Relaxed surfaces of CuAu (P4/mmm)

Miller indices refer to the conventional cell with roughly a = 2.8 Å, c = 3.6 Å. A slab's termination, or an adsorbate's site, needn't be the most stable one. Unless it was free, the lattice is the bulk crystal's, which may come from another functional.

A (101) slab with S added as an adsorbate (Au8Cu8S), relaxed in RPBE with the first 8 atoms held:
17
Lattice="2.9166 4.6631 0 -2.9166 4.6631 0 0 0 21.0471" pbc="T T F"
Au -1.458 2.586 5.74
Au 1.458 2.586 5.74
Cu 0 0.241 5.987
Cu 0 4.904 5.987
Cu 0 3.085 7.97
Cu 0 7.748 7.97
Au -1.458 5.413 8.272
Au 1.458 5.413 8.272
Au -1.458 3.211 10.256
Au 1.458 3.167 10.352
Cu -0.024 0.866 10.559
Cu 0.024 5.529 10.559
Cu 0.176 3.798 12.622
Cu -0.176 8.461 12.622
Au 1.458 6.234 12.748
Au -1.458 6.083 12.822
S -1.458 3.953 14.154
